Relaxed surfaces of CuCo3As4Cs2 (C222)

Miller indices refer to the conventional cell with roughly a = 5.6 Å, b = 14.6 Å, c = 5.6 Å. A slab's termination, or an adsorbate's site, needn't be the most stable one. Unless it was free, the lattice is the bulk crystal's, which may come from another functional.

A (010) slab (8 As, 6 Co, 4 Cs and 2 Cu atoms), relaxed in r2SCAN:
20
Lattice="5.5631 0 0 0 5.5647 0 0 0 31.0388" pbc="T T F"
Cs 4.234 1.449 8.491
As 1.453 1.315 10.586
As 4.1 4.233 10.586
Cu 0.001 2.78 11.851
Co 2.779 2.777 11.851
Co 2.778 5.558 11.857
Co 5.561 5.559 11.852
As 4.106 1.324 13.112
As 1.449 4.226 13.114
Cs 1.365 1.385 15.52
Cs 4.198 4.167 15.519
As 4.115 1.444 17.924
As 1.457 4.106 17.927
Co 0.002 2.776 19.187
Co 2.785 2.776 19.182
Co 2.784 5.559 19.188
Cu 5.562 5.563 19.188
As 1.464 1.451 20.453
As 4.11 4.097 20.452
Cs 1.33 4.231 22.548

A (010) slab (8 As, 6 Co, 4 Cs and 2 Cu atoms), relaxed in r2SCAN with the first 8 atoms held:
20
Lattice="5.5631 0 0 0 5.5647 0 0 0 28.6347" pbc="T T F"
Cu 0 0 11.855
Co 2.782 0 11.855
Co 0 2.782 11.855
Co 2.782 2.782 11.855
As 1.453 1.453 13.115
As 4.11 4.112 13.115
Cs 4.199 1.391 15.519
Cs 1.364 4.174 15.519
Cs 1.362 1.363 8.496
Cs 4.201 4.202 8.496
As 4.112 1.452 10.57
As 1.451 4.113 10.57
As 1.447 1.338 17.941
As 4.116 4.227 17.941
Co 0 0 19.193
Co 2.782 0 19.184
Cu 0 2.782 19.204
Co 2.782 2.782 19.195
As 4.102 1.32 20.432
As 1.461 4.245 20.432
